Relaxed surfaces of SrNiH3 (Cmcm)

Miller indices refer to the conventional cell with roughly a = 5.5 Å, b = 8.7 Å, c = 4.8 Å. A slab's termination, or an adsorbate's site, needn't be the most stable one. Unless it was free, the lattice is the bulk crystal's, which may come from another functional.

A (110) slab (24 H, 8 Ni and 8 Sr atoms), relaxed in r2SCAN:
40
Lattice="4.8362 0 0 0 5.157 0 0 0 32.1742" pbc="T T F"
Sr 3.627 1.352 7.847
H 1.209 1.023 8.082
H 2.434 3.824 8.196
H 4.821 3.824 8.196
Ni 1.209 4.737 8.857
Ni 3.627 4.004 9.303
H 0.001 4.915 9.973
H 2.417 4.915 9.973
H 3.627 2.607 10.16
Sr 1.209 2.192 10.506
Sr 3.627 4.411 12.358
H 1.209 3.924 12.673
H 0.001 1.635 12.871
H 2.418 1.635 12.871
Ni 1.209 2.54 13.545
Ni 3.627 1.856 13.973
H 2.419 2.759 14.648
H 4.835 2.759 14.648
H 3.627 0.472 14.844
Sr 1.209 5.14 15.158
Sr 3.627 2.197 17.016
H 1.209 1.708 17.33
H 0.001 4.578 17.526
H 2.417 4.578 17.526
Ni 1.209 0.324 18.201
Ni 3.627 4.798 18.629
H 2.419 0.545 19.303
H 4.836 0.545 19.303
H 3.627 3.413 19.501
Sr 1.209 2.926 19.816
Sr 3.627 5.145 21.668
H 1.209 4.731 22.014
H 2.419 2.422 22.201
H 4.836 2.422 22.201
Ni 1.209 3.333 22.871
Ni 3.627 2.6 23.317
H 0.015 3.513 23.978
H 2.403 3.513 23.978
H 3.627 1.157 24.093
Sr 1.209 0.828 24.327

A (100) slab (48 H, 16 Ni and 16 Sr atoms), relaxed in r2SCAN:
80
Lattice="4.8362 0 0 0 17.4411 0 0 0 25.7685" pbc="T T F"
H 2.419 0.004 7.789
H 4.835 0.004 7.789
H 2.419 8.725 7.789
H 4.835 8.725 7.789
Ni 1.209 0.445 8.817
Sr 3.627 2.396 8.783
Sr 1.209 6.33 8.783
Ni 3.627 8.281 8.818
Ni 1.209 9.165 8.817
Sr 3.627 11.116 8.783
Sr 1.209 15.051 8.783
Ni 3.627 17.002 8.818
H 1.209 2.09 8.89
H 3.627 6.636 8.894
H 1.209 10.81 8.89
H 3.627 15.356 8.894
H 0.001 0.001 9.859
H 2.417 0.001 9.859
H 0.001 8.722 9.859
H 2.417 8.722 9.859
H 2.419 4.362 10.392
H 4.835 4.362 10.392
H 2.419 13.083 10.392
H 4.835 13.083 10.392
H 3.627 2.313 11.447
Ni 3.627 3.949 11.443
Ni 1.209 4.772 11.442
H 1.209 6.408 11.447
H 3.627 11.034 11.447
Ni 3.627 12.67 11.443
Ni 1.209 13.492 11.442
H 1.209 15.129 11.447
Sr 1.209 1.748 11.539
Sr 3.627 6.973 11.539
Sr 1.209 10.469 11.539
Sr 3.627 15.693 11.539
H 0.001 4.359 12.495
H 2.417 4.359 12.495
H 0.001 13.08 12.495
H 2.417 13.08 12.495
H 2.419 0 13.274
H 4.836 0 13.274
H 2.419 8.721 13.274
H 4.836 8.721 13.274
Sr 3.627 2.611 14.229
Sr 1.209 6.108 14.229
Sr 3.627 11.332 14.229
Sr 1.209 14.828 14.229
Ni 1.209 0.41 14.325
H 1.209 2.047 14.322
H 3.627 6.672 14.322
Ni 3.627 8.308 14.326
Ni 1.209 9.131 14.325
H 1.209 10.767 14.322
H 3.627 15.393 14.322
Ni 3.627 17.029 14.326
H 0.001 8.718 15.377
H 2.417 8.718 15.377
H 0.001 17.438 15.377
H 2.417 17.438 15.377
H 2.419 4.359 15.909
H 4.836 4.359 15.909
H 2.419 13.079 15.909
H 4.836 13.079 15.909
H 3.627 2.27 16.879
H 1.209 6.444 16.875
H 3.627 10.991 16.879
H 1.209 15.165 16.875
Sr 1.209 1.964 16.985
Ni 3.627 3.915 16.951
Ni 1.209 4.799 16.95
Sr 3.627 6.75 16.985
Sr 1.209 10.684 16.985
Ni 3.627 12.636 16.951
Ni 1.209 13.52 16.95
Sr 3.627 15.47 16.985
H 0.001 4.355 17.98
H 2.417 4.355 17.98
H 0.001 13.076 17.98
H 2.417 13.076 17.98

A (130) slab (36 H, 12 Ni and 12 Sr atoms, net moment 0.3 μB), relaxed in r2SCAN:
60
Lattice="4.8362 0 0 0 9.3447 0 0 0 29.7883" pbc="T T F"
H 1.209 2.96 7.495
H 0.002 7.812 8.07
H 2.417 7.812 8.07
Sr 3.627 3.83 8.178
Ni 3.627 6.841 8.531
Sr 1.209 0.759 8.698
Ni 1.209 7.061 8.897
H 3.627 1.366 8.979
H 0.012 5.911 9.032
H 2.406 5.911 9.032
H 1.209 7.828 10.327
Ni 3.627 1.923 10.531
H 0.009 3.037 10.48
H 2.409 3.037 10.48
Sr 3.627 8.185 10.947
Ni 1.209 2.248 11.31
Sr 1.209 5.306 11.337
H 2.422 1.137 11.359
H 4.833 1.137 11.359
H 3.627 5.574 11.867
H 1.209 2.951 12.784
H 2.425 7.444 13.212
H 4.829 7.444 13.212
Sr 3.627 3.254 13.3
Ni 3.627 6.31 13.319
Sr 1.209 0.428 13.84
Ni 1.209 6.696 14.035
H 0.005 5.565 14.152
H 2.413 5.565 14.152
H 3.627 0.709 14.291
H 1.209 7.432 15.497
H 2.423 2.576 15.637
H 4.831 2.576 15.637
Ni 3.627 1.445 15.753
Sr 3.627 7.713 15.948
Ni 1.209 1.831 16.469
Sr 1.209 4.888 16.489
H 0.007 0.697 16.576
H 2.411 0.697 16.576
H 3.627 5.19 17.004
H 1.209 2.568 17.921
H 0.003 7.005 18.43
H 2.415 7.005 18.43
Sr 3.627 2.835 18.451
Ni 3.627 5.894 18.478
Sr 1.209 9.301 18.841
H 2.427 5.104 19.308
H 4.827 5.104 19.308
Ni 1.209 6.218 19.257
H 3.627 0.313 19.461
H 2.43 2.23 20.756
H 4.824 2.23 20.756
H 1.209 6.775 20.81
Ni 3.627 1.08 20.891
Sr 3.627 7.382 21.09
Ni 1.209 1.3 21.257
Sr 1.209 4.312 21.61
H 2.42 0.33 21.719
H 4.835 0.33 21.719
H 3.627 5.181 22.293
